Relaxed point defects in RbPrO2 (R-3m)

Each is one defect in a periodic cell, named by the atoms that it adds and removes. Nearby atoms may have rearranged, and its site needn't be the most stable one. Unless it was free, the lattice is the bulk crystal's, which may come from another functional.

One O vacancy (O23Pr12Rb12, charge +2), loosely relaxed in r2SCAN:
47
Lattice="-7.3695 2.1274 -6.5721 -1.8424 -7.4458 -6.5721 -9.2118 1.0637 6.5721" pbc="T T T"
O -10.999 -4.284 -10.978
Pr -9.204 -3.011 -10.016
O -5.568 -5.34 -8.678
O -11 -2.136 -8.673
O -7.412 -2.145 -8.681
Rb -14.73 -4.231 -6.609
Rb -12.879 -1.053 -6.56
Rb -9.195 -1.083 -6.605
Rb -11.118 -4.221 -6.492
Rb -7.296 -4.212 -6.475
Rb -7.377 2.127 -6.549
O -7.357 -6.378 -4.483
O -12.885 -3.204 -4.481
O -9.204 -3.184 -4.479
O -5.53 -3.194 -4.464
O -11.066 -0.004 -4.52
O -16.635 -3.222 -4.43
O -7.368 0.067 -4.406
Pr -9.378 0.969 -3.432
Pr -5.365 0.98 -3.442
Pr -12.856 -5.325 -3.26
Pr -9.176 -5.301 -3.281
Pr -5.516 -5.336 -3.257
Pr -11.071 -2.165 -3.254
Pr -14.752 -2.133 -3.292
Pr -7.376 -2.105 -3.263
Pr -3.707 -2.134 -3.25
Pr -12.942 1.072 -3.255
O -11.059 -4.258 -2.086
O -7.349 -4.239 -2.08
O -12.918 -1.073 -2.103
O -1.849 -1.07 -2.107
O -9.222 -1.015 -2.094
O -5.513 -1.01 -2.097
O -14.744 2.125 -2.081
O -11.019 2.094 -2.092
Rb -12.919 -3.189 -0.032
Rb -9.193 -3.193 -0.034
Rb -14.752 -0.022 -0.03
Rb -11.062 -0.007 -0.004
Rb -3.69 0.025 -0.038
Rb -7.374 -0.072 0.084
O -11.064 -2.123 2.047
O -12.899 1.057 2.042
O -7.375 -2.11 2.089
O -9.195 1.079 2.09
Pr -9.191 -1.022 3.309

One O vacancy (O23Pr12Rb12, charge +1, atomic moments summing to 0.4 μB), loosely relaxed in r2SCAN:
47
Lattice="-7.3695 2.1274 -6.5721 -1.8424 -7.4458 -6.5721 -9.2118 1.0637 6.5721" pbc="T T T"
Pr -9.206 -3.086 -9.946
O -5.532 -5.335 -8.679
O -11.032 -2.121 -8.673
O -7.388 -2.12 -8.679
Rb -14.736 -4.241 -6.596
Rb -12.878 -1.053 -6.562
Rb -9.205 -1.085 -6.601
Rb -7.377 2.125 -6.555
Rb -11.106 -4.233 -6.53
Rb -7.313 -4.222 -6.518
O -7.364 -6.381 -4.479
O -16.608 -3.206 -4.453
O -12.896 -3.193 -4.484
O -9.209 -3.186 -4.479
O -5.526 -3.188 -4.473
O -11.046 0.005 -4.494
O -3.656 -6.396 -4.443
O -7.367 0.033 -4.445
Pr -9.309 1.007 -3.371
Pr -5.435 1.018 -3.373
Pr -12.866 -5.317 -3.276
Pr -9.188 -5.304 -3.29
Pr -5.523 -5.324 -3.272
Pr -11.067 -2.154 -3.271
Pr -14.741 -2.126 -3.284
Pr -7.374 -2.118 -3.272
Pr -3.695 -2.133 -3.272
Pr -12.927 1.068 -3.27
O -11.057 -4.256 -2.084
O -7.359 -4.247 -2.076
O -12.905 -1.068 -2.087
O -1.844 -1.062 -2.1
O -9.231 -1.05 -2.099
O -5.51 -1.047 -2.101
O -14.742 2.127 -2.084
O -11.051 2.107 -2.099
Rb -12.909 -3.191 -0.02
Rb -9.2 -3.193 -0.024
Rb -7.374 -0.052 0.04
Rb -14.746 -0.01 -0.021
Rb -11.047 0.007 -0.004
Rb -3.701 0.02 -0.029
O -11.057 -2.144 2.073
O -7.372 -2.122 2.087
O -12.914 1.071 2.072
O -9.196 1.074 2.09
Pr -9.197 -1.036 3.296

One Pr vacancy (O24Pr11Rb12, charge -3), loosely relaxed in r2SCAN:
47
Lattice="-7.3695 2.1274 -6.5721 -1.8424 -7.4458 -6.5721 -9.2118 1.0637 6.5721" pbc="T T T"
Pr -9.209 -3.19 -9.865
O -5.559 -5.294 -8.687
O -7.362 -2.174 -8.687
O -10.996 -2.122 -8.653
O -9.217 -5.324 -8.623
Rb -14.793 -4.231 -6.667
Rb -3.805 -4.258 -6.56
Rb -5.586 -1.172 -6.558
Rb -9.151 -0.96 -6.594
Rb -10.998 -4.293 -6.482
Rb -12.759 -0.991 -6.543
Rb -7.48 -4.325 -6.439
O -7.056 -6.541 -4.64
O -12.881 -3.196 -4.56
O -9.189 -2.848 -4.64
O -3.651 -6.412 -4.46
O -16.571 -3.194 -4.529
O -5.542 -3.205 -4.474
O -7.373 0.036 -4.462
O -11.028 0.009 -4.433
Pr -12.809 -5.311 -3.336
Pr -11.017 -2.198 -3.286
Pr -14.727 -2.124 -3.309
Pr -3.685 -2.132 -3.284
Pr -12.936 1.123 -3.289
Pr -9.221 1.05 -3.27
Pr -5.523 1.056 -3.287
Pr -5.616 -5.328 -3.246
Pr -7.416 -2.206 -3.248
O -12.922 -1.083 -2.143
O -1.817 -1.054 -2.109
O -5.489 -1.028 -2.078
O -9.211 -1.086 -2.02
O -11.068 2.129 -2.023
O -11.364 -4.109 -1.938
O -7.068 -4.084 -1.889
O -14.762 1.778 -1.938
Rb -10.941 -6.322 -0.134
Rb -9.216 -3.261 -0.095
Rb -11.184 -0.081 -0.041
Rb -3.559 -0.007 -0.019
Rb -7.366 0.061 0.09
O -9.513 0.882 1.886
O -7.363 -2.118 2.009
O -11.095 -2.169 2.073
O -12.949 1.044 2.075
Pr -9.155 -1.005 3.238

One Pr vacancy (O24Pr11Rb12, charge -2, atomic moments summing to 0.8 μB), loosely relaxed in r2SCAN:
47
Lattice="-7.3695 2.1274 -6.5721 -1.8424 -7.4458 -6.5721 -9.2118 1.0637 6.5721" pbc="T T T"
Pr -9.215 -3.189 -9.862
O -5.552 -5.304 -8.686
O -7.366 -2.162 -8.689
O -11.012 -2.12 -8.656
O -9.218 -5.327 -8.637
Rb -3.802 -4.255 -6.55
Rb -14.785 -4.231 -6.648
Rb -9.153 -0.966 -6.603
Rb -11.002 -4.28 -6.499
Rb -7.477 -4.316 -6.461
Rb -5.581 -1.176 -6.545
Rb -12.775 -0.999 -6.533
O -7.062 -6.537 -4.647
O -9.192 -2.852 -4.649
O -3.658 -6.404 -4.461
O -16.575 -3.191 -4.514
O -12.878 -3.2 -4.544
O -5.548 -3.208 -4.468
O -7.371 0.027 -4.462
O -11.035 0 -4.439
Pr -12.838 -5.306 -3.323
Pr -5.58 -5.337 -3.25
Pr -11.023 -2.184 -3.286
Pr -7.408 -2.174 -3.255
Pr -14.732 -2.131 -3.307
Pr -3.683 -2.132 -3.289
Pr -12.918 1.105 -3.294
Pr -9.218 1.056 -3.272
Pr -5.521 1.054 -3.288
O -12.91 -1.078 -2.142
O -1.819 -1.056 -2.11
O -5.497 -1.04 -2.086
O -9.212 -1.084 -2.034
O -11.068 2.129 -2.032
O -11.357 -4.108 -1.93
O -7.079 -4.09 -1.896
O -14.757 1.776 -1.932
Rb -10.948 -6.322 -0.118
Rb -9.215 -3.251 -0.081
Rb -11.174 -0.076 -0.046
Rb -3.563 -0.012 -0.029
Rb -7.363 0.051 0.073
O -9.501 0.893 1.887
O -7.365 -2.117 2.027
O -11.086 -2.163 2.077
O -12.934 1.048 2.08
Pr -9.176 -1.03 3.242

One interstitial O atom (O25Pr12Rb12, charge -2), loosely relaxed in r2SCAN:
49
Lattice="-7.3695 2.1274 -6.5721 -1.8424 -7.4458 -6.5721 -9.2118 1.0637 6.5721" pbc="T T T"
Pr -9.209 -3.199 -9.797
O -11.066 -2.205 -8.657
O -9.254 -5.341 -8.583
O -5.541 -5.264 -8.635
O -7.332 -2.168 -8.636
Rb -3.668 -4.472 -6.633
Rb -14.738 -4.333 -6.555
Rb -11.051 -4.264 -6.56
Rb -9.259 -1.042 -6.648
Rb -5.717 -0.937 -6.64
Rb -18.395 -4.236 -6.548
Rb -7.289 -4.211 -6.545
O -11.015 0.024 -4.567
O -7.368 -6.377 -4.545
O -3.684 -6.417 -4.463
O -16.62 -3.215 -4.511
O -12.886 -3.217 -4.547
O -9.202 -3.194 -4.544
O -7.398 0.017 -4.466
O -5.75 -3.322 -4.361
Pr -3.694 -2.128 -3.725
Pr -12.884 -5.315 -3.251
Pr -9.184 -5.303 -3.299
Pr -14.746 -2.129 -3.341
Pr -11.055 -2.127 -3.344
Pr -12.899 1.06 -3.339
Pr -9.215 1.058 -3.296
Pr -5.529 -5.329 -3.247
Pr -7.377 -2.12 -3.247
Pr -5.536 1.069 -3.224
O -12.899 -1.068 -2.353
O -10.99 -4.215 -2.113
O -9.256 -1.077 -2.108
O -5.595 -1.037 -2.084
O -1.76 -1.019 -2.075
O -11.084 2.093 -2.109
O -14.676 2.163 -2.114
O -7.41 -4.278 -2.004
Rb -5.502 -3.178 -0.091
Rb -3.685 -0.047 -0.074
Rb -10.872 0.104 -0.066
Rb -9.272 -3.156 0.019
Rb -7.378 0.007 0.008
O -12.912 -1.061 0.72
O -7.385 -2.105 2.024
O -9.187 1.078 2.114
O -10.845 -2.25 2.218
O -12.896 1.312 2.223
Pr -9.205 -1.057 3.316

One interstitial O atom (O25Pr12Rb12, charge -1, atomic moments summing to 0.9 μB), loosely relaxed in r2SCAN:
49
Lattice="-7.3695 2.1274 -6.5721 -1.8424 -7.4458 -6.5721 -9.2118 1.0637 6.5721" pbc="T T T"
Pr -9.223 -3.211 -9.853
O -11.063 -2.171 -8.685
O -7.365 -2.184 -8.698
O -9.247 -5.362 -8.613
O -5.527 -5.287 -8.627
Rb -5.896 -0.938 -6.682
Rb -14.734 -4.408 -6.56
Rb -11.042 -4.258 -6.574
Rb -7.343 -4.253 -6.566
Rb -9.294 -1.063 -6.635
O -7.375 -6.413 -4.517
O -3.691 -6.423 -4.505
O -16.607 -3.245 -4.508
O -12.876 -3.241 -4.532
O -9.199 -3.217 -4.542
O -11.04 -0.005 -4.541
O -7.385 0.015 -4.472
O -5.653 -3.324 -4.437
Pr -3.69 -2.116 -3.45
Pr -5.528 -5.351 -3.278
Pr -9.186 -5.337 -3.296
Pr -14.738 -2.158 -3.349
Pr -7.366 -2.157 -3.307
Pr -11.045 -2.142 -3.339
Pr -12.899 1.029 -3.29
Pr -9.215 1.041 -3.316
Pr -12.871 -5.309 -3.227
Pr -5.549 1.064 -3.231
O -12.897 -1.115 -2.251
O -7.383 -4.281 -2.056
O -11.018 -4.237 -2.087
O -9.211 -1.112 -2.139
O -5.538 -1.093 -2.111
O -1.818 -1.088 -2.108
O -14.726 2.125 -2.123
O -11.061 2.078 -2.109
Rb -5.527 -3.215 -0.053
Rb -10.702 0.084 -0.091
Rb -11.066 -6.314 0.01
Rb -9.218 -3.227 -0.014
Rb -12.897 -3.011 -0.01
Rb -7.311 -0.029 0
Rb -3.668 0.009 -0.027
O -12.918 -0.514 0.919
O -7.373 -2.135 2.036
O -10.929 -2.252 2.123
O -9.189 1.077 2.111
O -12.889 1.265 2.205
Pr -9.22 -1.085 3.249

One interstitial Rb atom (O24Pr12Rb13, charge +1), loosely relaxed in r2SCAN:
49
Lattice="-7.3695 2.1274 -6.5721 -1.8424 -7.4458 -6.5721 -9.2118 1.0637 6.5721" pbc="T T T"
Pr -9.219 -3.201 -9.859
O -5.555 -5.333 -8.706
O -7.396 -2.146 -8.709
O -9.247 -5.336 -8.643
O -11.061 -2.134 -8.613
Rb -3.775 -4.913 -6.716
Rb -6.153 -0.813 -6.723
Rb -14.736 -4.288 -6.584
Rb -7.348 -4.245 -6.582
Rb -10.963 -4.085 -6.565
Rb -13.006 -1.127 -6.536
Rb -9.362 -1.073 -6.522
O -7.35 -6.365 -4.496
O -3.69 -6.423 -4.48
O -16.613 -3.211 -4.499
O -12.893 -3.211 -4.507
O -9.184 -3.183 -4.497
O -5.489 -3.17 -4.469
O -11.073 -0.012 -4.503
O -7.406 0.015 -4.48
Pr -12.893 -5.329 -3.349
Pr -9.198 -5.31 -3.28
Pr -5.533 -5.314 -3.288
Pr -14.762 -2.142 -3.326
Pr -11.049 -2.134 -3.286
Pr -7.368 -2.134 -3.288
Pr -12.897 1.07 -3.285
Pr -9.208 1.064 -3.345
Pr -5.542 1.063 -3.285
Pr -3.689 -2.133 -3.058
O -12.92 -1.078 -2.177
O -11.054 -4.254 -2.099
O -7.361 -4.25 -2.089
O -9.196 -1.093 -2.111
O -14.739 2.126 -2.101
O -11.068 2.154 -2.11
O -5.532 -1.068 -2.041
O -1.813 -1.047 -2.026
Rb -10.344 0.405 -0.188
Rb -10.974 -6.336 -0.021
Rb -9.236 -3.176 -0.013
Rb -7.172 -0.005 0.005
Rb -3.765 -0.122 0.053
Rb -12.805 -1.002 0.436
O -11.061 -2.128 2.124
O -7.385 -2.114 2.066
O -12.9 1.061 2.13
O -9.166 1.088 2.104
Pr -9.221 -1.058 3.221

One interstitial Pr atom (O24Pr13Rb12, charge +3), loosely relaxed in r2SCAN:
49
Lattice="-7.3695 2.1274 -6.5721 -1.8424 -7.4458 -6.5721 -9.2118 1.0637 6.5721" pbc="T T T"
Pr -9.23 -3.223 -9.894
O -5.564 -5.413 -8.756
O -7.469 -2.114 -8.757
O -9.2 -5.312 -8.718
O -11.038 -2.151 -8.602
Rb -3.78 -4.963 -6.806
Rb -6.187 -0.794 -6.807
Rb -7.377 -4.259 -6.592
Rb -14.737 -4.249 -6.592
Rb -10.973 -4.097 -6.556
Rb -13.025 -1.138 -6.44
Rb -9.362 -1.097 -6.431
O -5.313 -3.071 -4.638
O -3.698 -6.415 -4.498
O -16.558 -3.18 -4.474
O -7.404 0.004 -4.497
O -7.329 -6.417 -4.443
O -12.902 -3.154 -4.404
O -9.22 -3.141 -4.443
O -14.708 -0.025 -4.404
O -11.126 -0.042 -4.386
Pr -12.86 -5.324 -3.384
Pr -9.199 1.071 -3.362
Pr -9.181 -5.302 -3.301
Pr -5.515 -5.328 -3.28
Pr -14.804 -2.167 -3.255
Pr -7.369 -2.113 -3.281
Pr -5.563 1.064 -3.32
Pr -11.028 -2.154 -3.211
Pr -12.906 1.098 -3.21
Pr -3.659 -2.114 -2.744
O -11.067 -4.311 -2.135
O -7.325 -4.229 -2.141
O -9.132 -1.094 -2.118
O -14.795 2.143 -2.134
O -11.037 2.21 -2.117
O -5.538 -1.04 -2.03
O -1.775 -1.024 -2.015
O -12.9 -1.064 -1.626
Rb -10.387 0.382 -0.248
Rb -10.973 -6.335 -0.022
Rb -9.205 -3.195 -0.021
Rb -7.191 -0.01 0.018
Rb -3.788 -0.115 0.142
Pr -12.862 -1.045 0.736
O -11.208 -2.015 1.944
O -12.872 0.872 1.942
O -9.167 1.089 2.061
Pr -9.196 -1.029 3.186

One interstitial Pr atom (O24Pr13Rb12, charge +2, atomic moments summing to 0.6 μB), loosely relaxed in r2SCAN:
49
Lattice="-7.3695 2.1274 -6.5721 -1.8424 -7.4458 -6.5721 -9.2118 1.0637 6.5721" pbc="T T T"
Pr -9.236 -3.214 -9.901
O -5.549 -5.497 -8.769
O -7.532 -2.059 -8.771
O -9.204 -5.318 -8.714
O -11.039 -2.144 -8.581
Rb -3.774 -4.985 -6.811
Rb -6.202 -0.773 -6.81
Rb -7.363 -4.253 -6.582
Rb -14.744 -4.241 -6.568
Rb -10.954 -4.116 -6.566
Rb -13.05 -1.151 -6.414
Rb -9.349 -1.102 -6.45
O -3.706 -6.425 -4.497
O -5.321 -3.074 -4.484
O -7.418 0.001 -4.494
O -7.319 -6.396 -4.449
O -16.542 -3.166 -4.43
O -12.909 -3.147 -4.381
O -9.2 -3.143 -4.449
O -14.707 -0.037 -4.378
O -11.103 -0.03 -4.431
Pr -12.866 -5.33 -3.411
Pr -9.192 -5.307 -3.316
Pr -5.512 -5.322 -3.27
Pr -7.362 -2.119 -3.271
Pr -9.199 1.073 -3.35
Pr -5.552 1.054 -3.334
Pr -11.037 -2.128 -3.203
Pr -12.887 1.079 -3.206
Pr -14.786 -2.159 -3.125
Pr -3.669 -2.12 -2.786
O -11.07 -4.313 -2.148
O -7.349 -4.246 -2.119
O -9.123 -1.09 -2.101
O -11.032 2.216 -2.098
O -5.535 -1.042 -2.012
O -1.768 -1.019 -2.041
O -12.677 -0.936 -1.73
Rb -10.438 0.352 -0.237
Rb -10.973 -6.335 -0.033
Rb -9.202 -3.202 -0.001
Rb -7.198 0.012 0.012
Rb -3.784 -0.106 0.122
Pr -12.95 -1.098 0.658
O -11.234 -2.05 1.913
O -12.925 0.868 1.903
O -9.164 1.092 2.032
Pr -9.205 -1.029 3.162
O -7.424 0.016 4.426

O in place of one Rb atom (O25Pr12Rb11, charge -1), loosely relaxed in r2SCAN:
48
Lattice="-7.3695 2.1274 -6.5721 -1.8424 -7.4458 -6.5721 -9.2118 1.0637 6.5721" pbc="T T T"
Pr -9.208 -3.226 -9.836
O -9.22 -5.356 -8.616
O -5.492 -5.358 -8.596
O -11.06 -2.137 -8.61
O -7.371 -2.132 -8.607
Rb -12.926 -1.088 -6.569
Rb -9.108 -0.961 -6.583
Rb -5.581 -0.979 -6.555
Rb -3.622 -4.395 -6.518
Rb -14.92 -4.291 -6.507
Rb -11.073 -4.28 -6.523
Rb -7.379 -4.294 -6.517
O -12.911 -3.205 -4.474
O -9.19 -3.215 -4.469
O -5.585 -3.245 -4.473
O -11.015 0.004 -4.548
O -7.403 -6.371 -4.433
O -3.732 -6.369 -4.364
O -7.346 -0.073 -4.379
O -16.534 -3.204 -4.337
Pr -11.036 -2.035 -3.406
Pr -3.711 -2.184 -3.309
Pr -12.896 1.043 -3.305
Pr -9.17 1.067 -3.288
Pr -12.895 -5.396 -3.201
Pr -9.228 -5.382 -3.173
Pr -5.533 -5.342 -3.216
Pr -7.389 -2.159 -3.226
Pr -14.712 -2.15 -3.231
Pr -5.528 1.032 -3.247
O -1.923 -1.192 -2.168
O -11.076 -3.971 -2.121
O -12.846 -1.062 -2.088
O -9.245 -1.065 -2.08
O -14.665 2.002 -2.145
O -11.068 2.083 -2.064
O -7.404 -4.293 -2.006
O -5.51 -1.109 -2.042
O -11.053 -5.281 -1.425
Rb -11.059 -0.04 -0.007
Rb -7.372 -0.048 0.023
Rb -3.474 -0.017 0.001
Rb -9.311 -3.38 0.06
O -11.046 -2.191 2.092
O -7.378 -2.179 2.083
O -12.885 1.06 2.127
O -9.199 1.069 2.132
Pr -9.206 -1.094 3.332

O in place of one Rb atom (O25Pr12Rb11, charge -3), loosely relaxed in r2SCAN:
48
Lattice="-7.3695 2.1274 -6.5721 -1.8424 -7.4458 -6.5721 -9.2118 1.0637 6.5721" pbc="T T T"
O -11.099 -4.266 -10.886
Pr -9.216 -3.221 -9.791
O -9.275 -5.368 -8.561
O -5.491 -5.41 -8.627
O -11.075 -2.11 -8.596
O -7.418 -2.104 -8.559
Rb -5.628 -0.944 -6.57
Rb -9.107 -0.835 -6.588
Rb -14.99 -4.269 -6.48
Rb -11.058 -4.265 -6.498
Rb -7.358 -4.286 -6.467
O -13.072 -3.107 -4.619
O -9.184 -3.002 -4.601
O -11.026 0.077 -4.618
O -7.248 -6.443 -4.538
O -5.613 -3.225 -4.475
O -7.391 -0.035 -4.363
O -16.542 -3.171 -4.152
Pr -12.992 -5.36 -3.46
Pr -11.076 -2.068 -3.476
Pr -12.902 1.064 -3.362
Pr -5.599 -5.348 -3.254
Pr -7.439 -2.162 -3.261
Pr -3.758 -2.194 -3.338
Pr -9.233 1.062 -3.279
Pr -5.581 1.053 -3.248
Pr -14.718 -2.147 -3.14
Pr -9.425 -5.388 -2.681
O -11.335 -4.091 -2.557
O -1.949 -1.076 -2.24
O -14.715 1.858 -2.214
O -9.303 -1.087 -2.083
O -12.828 -1.037 -2.113
O -7.35 -4.228 -2.046
O -5.525 -1.084 -2.032
O -11.09 2.088 -2.037
O -9.951 -5.409 -0.607
Rb -12.307 -3.915 -0.069
Rb -11.171 -0.11 -0.062
Rb -5.559 -3.194 -0.043
Rb -3.562 0.004 -0.035
Rb -9.103 -3.084 0.107
Rb -7.376 0.058 0.108
O -13.051 1.003 2.033
O -11.095 -2.218 2.1
O -7.369 -2.199 2.092
O -9.302 0.956 2.06
Pr -9.247 -1.088 3.289

O in place of one Rb atom (O25Pr12Rb11, charge -2, atomic moments summing to 0.9 μB), loosely relaxed in r2SCAN:
48
Lattice="-7.3695 2.1274 -6.5721 -1.8424 -7.4458 -6.5721 -9.2118 1.0637 6.5721" pbc="T T T"
Pr -9.222 -3.221 -9.846
O -5.511 -5.358 -8.604
O -9.234 -5.347 -8.603
O -11.059 -2.117 -8.604
O -7.394 -2.125 -8.595
Rb -12.923 -1.088 -6.579
Rb -5.579 -1.009 -6.562
Rb -9.1 -0.913 -6.582
Rb -11.087 -4.278 -6.541
Rb -7.383 -4.289 -6.49
Rb -15.105 -4.243 -6.523
O -11 0.046 -4.593
O -7.352 -6.386 -4.461
O -12.983 -3.192 -4.543
O -9.197 -3.195 -4.481
O -5.576 -3.229 -4.484
O -3.744 -6.365 -4.359
O -7.357 -0.066 -4.386
O -16.544 -3.182 -4.278
Pr -11.059 -2.083 -3.41
Pr -12.89 1.045 -3.359
Pr -12.924 -5.35 -3.283
Pr -7.404 -2.169 -3.251
Pr -3.719 -2.173 -3.315
Pr -5.548 1.044 -3.256
Pr -9.191 1.071 -3.302
Pr -5.572 -5.34 -3.228
Pr -14.724 -2.134 -3.21
Pr -9.322 -5.374 -3.009
O -11.197 -4.051 -2.292
O -1.933 -1.124 -2.193
O -14.652 1.905 -2.19
O -12.852 -1.058 -2.091
O -9.252 -1.066 -2.084
O -11.074 2.085 -2.066
O -7.374 -4.255 -2.016
O -5.525 -1.092 -2.037
O -10.354 -5.579 -0.869
Rb -12.687 -3.489 -0.005
Rb -9.268 -3.22 0.043
Rb -11.107 -0.022 -0.032
Rb -3.506 -0.001 -0.02
Rb -7.38 0.007 0.054
O -11.068 -2.174 2.094
O -7.397 -2.189 2.061
O -9.215 1.041 2.129
O -12.948 1.054 2.075
Pr -9.217 -1.076 3.339

O in place of one Pr atom (O25Pr11Rb12, charge +1, atomic moments summing to 1.7 μB), loosely relaxed in r2SCAN:
48
Lattice="-7.3695 2.1274 -6.5721 -1.8424 -7.4458 -6.5721 -9.2118 1.0637 6.5721" pbc="T T T"
Pr -9.234 -3.18 -9.86
O -9.255 -5.312 -8.652
O -11.051 -2.114 -8.674
O -7.391 -2.104 -8.671
O -5.527 -5.316 -8.634
Rb -14.831 -4.233 -6.648
Rb -11.03 -4.168 -6.558
Rb -9.188 -0.926 -6.628
Rb -3.75 -4.27 -6.528
Rb -5.563 -1.196 -6.525
Rb -7.512 -4.328 -6.434
O -9.204 -2.801 -4.689
O -7.084 -6.571 -4.615
O -3.668 -6.391 -4.478
O -16.589 -3.183 -4.457
O -12.922 -3.22 -4.47
O -5.546 -3.228 -4.481
O -11.08 -0.016 -4.466
O -7.393 0.052 -4.461
Pr -11.023 -2.059 -3.427
Pr -7.437 -2.094 -3.363
Pr -5.546 -5.377 -3.345
Pr -13.173 -5.314 -3.332
Pr -3.736 -2.173 -3.29
Pr -14.741 -2.1 -3.28
Pr -12.944 1.13 -3.273
Pr -9.253 1.075 -3.252
Pr -5.631 1.07 -3.263
O -10.056 -5.461 -3.234
O -10.842 -4.629 -2.398
O -1.858 -0.999 -2.177
O -12.861 -1.129 -2.097
O -9.258 -1.1 -2.077
O -5.534 -1.044 -2.115
O -11.071 2.129 -2.057
O -7.172 -4.11 -1.879
O -14.784 1.802 -1.861
Rb -11.115 -0.013 -0.086
Rb -9.208 -3.191 0.001
Rb -5.485 -3.122 0.045
Rb -3.629 -0.056 -0.022
Rb -16.52 3.167 -0.023
Rb -7.32 0.039 0.066
O -12.939 1.071 2.041
O -11.048 -2.105 2.073
O -7.427 -2.105 2.094
O -9.015 1.351 2.346
Pr -9.212 -1.119 3.386

O in place of one Pr atom (O25Pr11Rb12, charge -1, atomic moments summing to 1.7 μB), loosely relaxed in r2SCAN:
48
Lattice="-7.3695 2.1274 -6.5721 -1.8424 -7.4458 -6.5721 -9.2118 1.0637 6.5721" pbc="T T T"
Pr -9.194 -3.189 -9.848
O -5.474 -5.303 -8.675
O -7.326 -2.098 -8.675
O -9.187 -5.306 -8.614
O -10.977 -2.104 -8.637
Rb -14.743 -4.207 -6.624
Rb -9.134 -0.932 -6.574
Rb -10.98 -4.21 -6.521
Rb -3.793 -4.236 -6.49
Rb -5.563 -1.171 -6.488
Rb -12.755 -0.983 -6.527
Rb -7.472 -4.314 -6.412
O -7.03 -6.519 -4.634
O -9.158 -2.83 -4.634
O -16.539 -3.17 -4.482
O -12.848 -3.202 -4.502
O -5.515 -3.186 -4.455
O -3.625 -6.378 -4.444
O -11.01 0.024 -4.426
O -7.333 0.046 -4.442
O -10.446 -6.056 -3.91
Pr -12.901 -5.269 -3.27
Pr -14.7 -2.111 -3.298
Pr -10.977 -2.124 -3.313
Pr -3.657 -2.114 -3.267
Pr -12.855 1.122 -3.316
Pr -9.178 1.081 -3.252
Pr -5.51 1.074 -3.275
Pr -5.553 -5.3 -3.212
Pr -7.363 -2.163 -3.211
O -12.881 -1.057 -2.129
O -5.465 -1.013 -2.063
O -1.775 -1.028 -2.123
O -9.193 -1.06 -2.026
O -11.045 2.139 -2.027
O -11.351 -4.06 -1.87
O -7.048 -4.074 -1.88
O -14.718 1.766 -1.868
Rb -10.922 -6.308 -0.078
Rb -9.172 -3.223 -0.054
Rb -11.21 -0.089 -0.095
Rb -3.529 -0.003 -0.001
Rb -7.294 0.041 0.055
O -9.536 0.879 1.694
O -11.046 -2.139 2.099
O -7.354 -2.088 2.07
O -12.899 1.072 2.101
Pr -9.175 -1.102 3.3

O in place of one Pr atom (O25Pr11Rb12, charge -3), loosely relaxed in r2SCAN:
48
Lattice="-7.3695 2.1274 -6.5721 -1.8424 -7.4458 -6.5721 -9.2118 1.0637 6.5721" pbc="T T T"
O -10.969 -4.261 -11.008
Pr -9.186 -3.162 -9.832
O -5.484 -5.285 -8.681
O -7.315 -2.111 -8.683
O -9.167 -5.298 -8.591
O -10.954 -2.09 -8.598
Rb -14.76 -4.23 -6.623
Rb -9.115 -0.913 -6.57
Rb -10.951 -4.28 -6.458
Rb -3.837 -4.263 -6.504
Rb -5.603 -1.189 -6.509
Rb -12.729 -0.969 -6.502
Rb -7.476 -4.32 -6.363
O -6.974 -6.508 -4.62
O -9.121 -2.787 -4.626
O -16.549 -3.168 -4.495
O -12.839 -3.198 -4.546
O -5.505 -3.177 -4.424
O -10.976 0.04 -4.419
O -7.329 0.067 -4.431
Pr -12.774 -5.264 -3.282
Pr -10.967 -2.184 -3.279
Pr -14.686 -2.104 -3.302
Pr -3.635 -2.109 -3.268
Pr -5.483 1.076 -3.267
Pr -12.901 1.156 -3.284
Pr -5.563 -5.301 -3.203
Pr -7.378 -2.177 -3.201
Pr -9.183 1.08 -3.236
O -12.9 -1.07 -2.184
O -1.765 -1.02 -2.106
O -9.184 -1.054 -1.994
O -5.442 -0.999 -2.034
O -11.035 2.144 -1.995
O -7.036 -4.069 -1.856
O -11.368 -4.015 -1.863
O -14.688 1.734 -1.87
Rb -10.868 -6.28 -0.145
Rb -9.195 -3.223 -0.063
Rb -11.332 -0.163 -0.132
Rb -3.505 0.003 0.009
Rb -7.336 0.093 0.118
O -9.721 0.771 1.581
O -7.35 -2.084 2.026
O -11.071 -2.16 2.097
O -12.929 1.056 2.103
O -8.697 1.355 2.505
Pr -9.107 -0.991 3.288

O in place of one Pr atom (O25Pr11Rb12, charge -5), loosely relaxed in r2SCAN:
48
Lattice="-7.3695 2.1274 -6.5721 -1.8424 -7.4458 -6.5721 -9.2118 1.0637 6.5721" pbc="T T T"
O -10.857 -4.239 -11.006
Pr -9.144 -3.099 -9.806
O -9.249 -5.303 -8.584
O -5.638 -5.31 -8.609
O -7.341 -2.225 -8.56
O -10.891 -1.979 -8.577
Rb -14.767 -4.215 -6.579
Rb -9.061 -0.932 -6.633
Rb -3.884 -4.307 -6.474
Rb -5.622 -1.253 -6.523
Rb -12.744 -0.991 -6.469
Rb -10.904 -4.413 -6.315
Rb -7.572 -4.517 -6.243
O -6.497 -6.378 -4.63
O -9.19 -2.79 -4.624
O -16.588 -3.178 -4.49
O -12.893 -3.15 -4.539
O -11.05 0.081 -4.456
O -5.506 -3.135 -4.397
O -7.416 0.065 -4.429
Pr -13.039 1.416 -3.389
Pr -12.921 -5.208 -3.261
Pr -7.42 -2.177 -3.259
Pr -11.073 -2.113 -3.278
Pr -3.59 -2.032 -3.306
Pr -9.278 1.149 -3.281
Pr -5.571 1.096 -3.26
Pr -14.745 -2.024 -3.238
Pr -5.462 -5.207 -3.083
O -12.939 -1.076 -2.126
O -5.455 -1.01 -2.061
O -1.787 -0.966 -2.077
O -9.272 -1.05 -2.049
O -11.387 -4.039 -1.91
O -11.025 2.235 -1.941
O -7.088 -4.014 -1.844
O -14.733 1.741 -1.698
Rb -7.417 -0.154 -0.198
Rb -10.923 -6.301 -0.099
Rb -9.269 -3.257 -0.059
Rb -3.49 -0.066 -0.053
Rb -11.354 -0.028 -0.136
O -9.98 1.003 1.808
O -7.432 -2.3 1.959
O -11.11 -2.15 2.028
O -13.072 1.102 2.083
O -7.302 0.49 2.245
Pr -8.992 -0.691 3.106
